Relaxed structures from a DFT study of atomic H adsorbed on Ru(0001) precovered with 5.9 CO per nm²

They can include metastable forms and reference structures, such as a clean host or a free molecule. Learned potentials proposed many of the starting structures, and made any amorphous part.

A slab (C6HO6Ru64), relaxed in rev-vdW-DF2 with the first 32 atoms held:
77
Lattice="10.8425 0 0 -5.4212 9.3898 0 0 0 22.5" pbc="T T F"
Ru 0 1.565 6
Ru 2.711 1.565 6
Ru 5.421 1.565 6
Ru 8.132 1.565 6
Ru -1.355 3.912 6
Ru 1.355 3.912 6
Ru 4.066 3.912 6
Ru 6.777 3.912 6
Ru -2.711 6.26 6
Ru 0 6.26 6
Ru 2.711 6.26 6
Ru 5.421 6.26 6
Ru -4.066 8.607 6
Ru -1.355 8.607 6
Ru 1.355 8.607 6
Ru 4.066 8.607 6
Ru 1.355 0.783 8.138
Ru 4.066 0.783 8.138
Ru 6.777 0.783 8.138
Ru 9.487 0.783 8.138
Ru 0 3.13 8.138
Ru 2.711 3.13 8.138
Ru 5.421 3.13 8.138
Ru 8.132 3.13 8.138
Ru -1.355 5.477 8.138
Ru 1.355 5.477 8.138
Ru 4.066 5.477 8.138
Ru 6.777 5.477 8.138
Ru -2.711 7.825 8.138
Ru 0 7.825 8.138
Ru 2.711 7.825 8.138
Ru 5.421 7.825 8.138
Ru 0.01 1.559 10.243
Ru 4.072 3.906 10.248
Ru 5.43 6.258 10.248
Ru 5.435 1.545 10.255
Ru 2.717 1.571 10.293
Ru 8.133 1.581 10.261
Ru -1.368 3.903 10.261
Ru 1.379 3.913 10.264
Ru 6.787 3.907 10.257
Ru 0.005 6.237 10.255
Ru -2.686 6.258 10.256
Ru 2.705 6.263 10.266
Ru -4.068 8.599 10.293
Ru -1.357 8.609 10.272
Ru 1.378 8.615 10.256
Ru 4.077 8.586 10.264
Ru 1.365 0.777 12.343
Ru 4.063 0.778 12.342
Ru 6.787 0.773 12.316
Ru 2.715 3.129 12.328
Ru 8.144 3.123 12.324
Ru -1.341 5.474 12.316
Ru 1.354 5.486 12.313
Ru -2.707 7.831 12.342
Ru 2.703 7.822 12.313
Ru 5.425 7.822 12.327
Ru 9.484 0.755 12.434
Ru 0.022 3.147 12.434
Ru 5.426 3.083 12.423
Ru 4.037 5.495 12.427
Ru 6.821 5.498 12.424
Ru 0.02 7.814 12.441
H 2.709 0.001 13.431
C 9.379 0.562 14.316
C 5.431 2.813 14.3
C 0.137 3.341 14.316
C 7.075 5.635 14.298
C 3.773 5.662 14.297
C 0.049 7.804 14.335
O 5.435 2.669 15.449
O 7.214 5.708 15.444
O 3.635 5.755 15.442
O 9.319 0.445 15.466
O 0.207 3.457 15.465
O 0.061 7.803 15.491

A slab (C6HO6Ru64), relaxed in rev-vdW-DF2 with the first 32 atoms held:
77
Lattice="10.8425 0 0 -5.4212 9.3898 0 0 0 22.5" pbc="T T F"
Ru 0 1.565 6
Ru 2.711 1.565 6
Ru 5.421 1.565 6
Ru 8.132 1.565 6
Ru -1.355 3.912 6
Ru 1.355 3.912 6
Ru 4.066 3.912 6
Ru 6.777 3.912 6
Ru -2.711 6.26 6
Ru 0 6.26 6
Ru 2.711 6.26 6
Ru 5.421 6.26 6
Ru -4.066 8.607 6
Ru -1.355 8.607 6
Ru 1.355 8.607 6
Ru 4.066 8.607 6
Ru 1.355 0.783 8.138
Ru 4.066 0.783 8.138
Ru 6.777 0.783 8.138
Ru 9.487 0.783 8.138
Ru 0 3.13 8.138
Ru 2.711 3.13 8.138
Ru 5.421 3.13 8.138
Ru 8.132 3.13 8.138
Ru -1.355 5.477 8.138
Ru 1.355 5.477 8.138
Ru 4.066 5.477 8.138
Ru 6.777 5.477 8.138
Ru -2.711 7.825 8.138
Ru 0 7.825 8.138
Ru 2.711 7.825 8.138
Ru 5.421 7.825 8.138
Ru 8.131 1.558 10.246
Ru 4.072 3.906 10.248
Ru 2.712 6.256 10.25
Ru 2.709 1.542 10.254
Ru 0.013 1.577 10.257
Ru 5.428 1.573 10.293
Ru -1.331 3.907 10.259
Ru 1.359 3.911 10.257
Ru 6.764 3.911 10.264
Ru -2.704 6.237 10.256
Ru -0.01 6.261 10.263
Ru 5.441 6.264 10.263
Ru -4.077 8.613 10.257
Ru -1.342 8.609 10.26
Ru 1.371 8.598 10.278
Ru 4.068 8.586 10.264
Ru 1.353 0.769 12.312
Ru 4.068 0.77 12.345
Ru -0.007 3.123 12.321
Ru -1.362 5.476 12.314
Ru 6.778 5.481 12.314
Ru 0.006 7.839 12.317
Ru 2.7 7.832 12.322
Ru 5.433 7.825 12.314
Ru 6.778 0.757 12.351
Ru 9.495 0.758 12.433
Ru 2.697 3.087 12.416
Ru 5.42 3.133 12.353
Ru 8.132 3.151 12.428
Ru 1.312 5.499 12.431
Ru 4.103 5.494 12.426
Ru -2.712 7.82 12.439
H 5.434 1.548 13.412
C 9.598 0.555 14.314
C 2.584 2.847 14.296
C 8.052 3.377 14.309
C 4.325 5.614 14.303
C 1.029 5.692 14.296
C -2.733 7.821 14.332
O 2.512 2.716 15.443
O 0.877 5.794 15.439
O 9.656 0.437 15.463
O 8.005 3.507 15.458
O 4.447 5.679 15.452
O -2.744 7.822 15.489

A slab (C6HO6Ru64), relaxed in rev-vdW-DF2 with the first 32 atoms held:
77
Lattice="10.8425 0 0 -5.4212 9.3898 0 0 0 22.5" pbc="T T F"
Ru 0 1.565 6
Ru 2.711 1.565 6
Ru 5.421 1.565 6
Ru 8.132 1.565 6
Ru -1.355 3.912 6
Ru 1.355 3.912 6
Ru 4.066 3.912 6
Ru 6.777 3.912 6
Ru -2.711 6.26 6
Ru 0 6.26 6
Ru 2.711 6.26 6
Ru 5.421 6.26 6
Ru -4.066 8.607 6
Ru -1.355 8.607 6
Ru 1.355 8.607 6
Ru 4.066 8.607 6
Ru 1.355 0.783 8.138
Ru 4.066 0.783 8.138
Ru 6.777 0.783 8.138
Ru 9.487 0.783 8.138
Ru 0 3.13 8.138
Ru 2.711 3.13 8.138
Ru 5.421 3.13 8.138
Ru 8.132 3.13 8.138
Ru -1.355 5.477 8.138
Ru 1.355 5.477 8.138
Ru 4.066 5.477 8.138
Ru 6.777 5.477 8.138
Ru -2.711 7.825 8.138
Ru 0 7.825 8.138
Ru 2.711 7.825 8.138
Ru 5.421 7.825 8.138
Ru -1.366 8.612 10.248
Ru 1.379 8.61 10.246
Ru 0.006 1.566 10.253
Ru 2.718 1.57 10.264
Ru 5.427 1.551 10.293
Ru 8.137 1.575 10.264
Ru -1.362 3.909 10.257
Ru 1.374 3.912 10.256
Ru 4.082 3.909 10.258
Ru 6.776 3.907 10.26
Ru 0.007 6.239 10.255
Ru -2.689 6.266 10.262
Ru 2.702 6.265 10.264
Ru 5.426 6.267 10.255
Ru -4.066 8.591 10.264
Ru 4.08 8.593 10.264
Ru 4.074 0.791 12.344
Ru 6.775 0.786 12.346
Ru 2.72 3.133 12.315
Ru 5.423 3.123 12.343
Ru 8.128 3.135 12.316
Ru -1.35 5.479 12.311
Ru 1.354 5.484 12.311
Ru -2.7 7.825 12.314
Ru 2.706 7.823 12.312
Ru 5.422 7.826 12.326
Ru 1.384 0.764 12.426
Ru 9.464 0.765 12.428
Ru 0.004 3.164 12.44
Ru 4.041 5.485 12.43
Ru 6.807 5.488 12.43
Ru 0.003 7.813 12.434
H 5.432 1.549 13.432
C 1.632 0.622 14.3
C 9.197 0.619 14.3
C -0.02 3.445 14.314
C 3.795 5.525 14.308
C 7.007 5.518 14.313
C -0.013 7.732 14.327
O 1.765 0.544 15.447
O 9.05 0.536 15.445
O -0.034 3.601 15.46
O 3.655 5.547 15.456
O 7.123 5.535 15.465
O -0.023 7.685 15.482

A slab (C6HO6Ru64), relaxed in rev-vdW-DF2 with the first 32 atoms held:
77
Lattice="10.8425 0 0 -5.4212 9.3898 0 0 0 22.5" pbc="T T F"
Ru 0 1.565 6
Ru 2.711 1.565 6
Ru 5.421 1.565 6
Ru 8.132 1.565 6
Ru -1.355 3.912 6
Ru 1.355 3.912 6
Ru 4.066 3.912 6
Ru 6.777 3.912 6
Ru -2.711 6.26 6
Ru 0 6.26 6
Ru 2.711 6.26 6
Ru 5.421 6.26 6
Ru -4.066 8.607 6
Ru -1.355 8.607 6
Ru 1.355 8.607 6
Ru 4.066 8.607 6
Ru 1.355 0.783 8.138
Ru 4.066 0.783 8.138
Ru 6.777 0.783 8.138
Ru 9.487 0.783 8.138
Ru 0 3.13 8.138
Ru 2.711 3.13 8.138
Ru 5.421 3.13 8.138
Ru 8.132 3.13 8.138
Ru -1.355 5.477 8.138
Ru 1.355 5.477 8.138
Ru 4.066 5.477 8.138
Ru 6.777 5.477 8.138
Ru -2.711 7.825 8.138
Ru 0 7.825 8.138
Ru 2.711 7.825 8.138
Ru 5.421 7.825 8.138
Ru 5.424 1.562 10.245
Ru 1.357 3.897 10.249
Ru 0.002 6.266 10.248
Ru 4.061 8.615 10.248
Ru -0.001 1.557 10.287
Ru 2.72 1.573 10.289
Ru 8.143 1.576 10.261
Ru -1.341 3.904 10.258
Ru 4.065 3.918 10.258
Ru 6.791 3.913 10.252
Ru 5.43 6.235 10.255
Ru -2.722 6.257 10.254
Ru 2.729 6.265 10.26
Ru -4.057 8.605 10.263
Ru -1.344 8.602 10.291
Ru 1.362 8.589 10.264
Ru 4.059 0.773 12.341
Ru 2.719 3.145 12.315
Ru 8.119 3.137 12.308
Ru 4.068 5.478 12.309
Ru 6.769 5.473 12.315
Ru -2.702 7.837 12.336
Ru 0.001 7.824 12.325
Ru 2.723 7.828 12.313
Ru 1.371 0.781 12.409
Ru 6.785 0.758 12.425
Ru 9.478 0.774 12.378
Ru 0.004 3.149 12.376
Ru 5.409 3.149 12.437
Ru -1.382 5.481 12.424
Ru 1.378 5.483 12.428
Ru 5.409 7.788 12.428
H -2.686 9.388 13.462
C 0.013 1.582 13.798
C 6.911 0.58 14.309
C 5.266 3.331 14.318
C -1.64 5.491 14.303
C 1.586 5.51 14.312
C 5.373 7.618 14.319
O -0.056 1.616 14.988
O -1.785 5.492 15.45
O 6.98 0.475 15.459
O 5.183 3.438 15.467
O 1.703 5.525 15.462
O 5.355 7.523 15.47
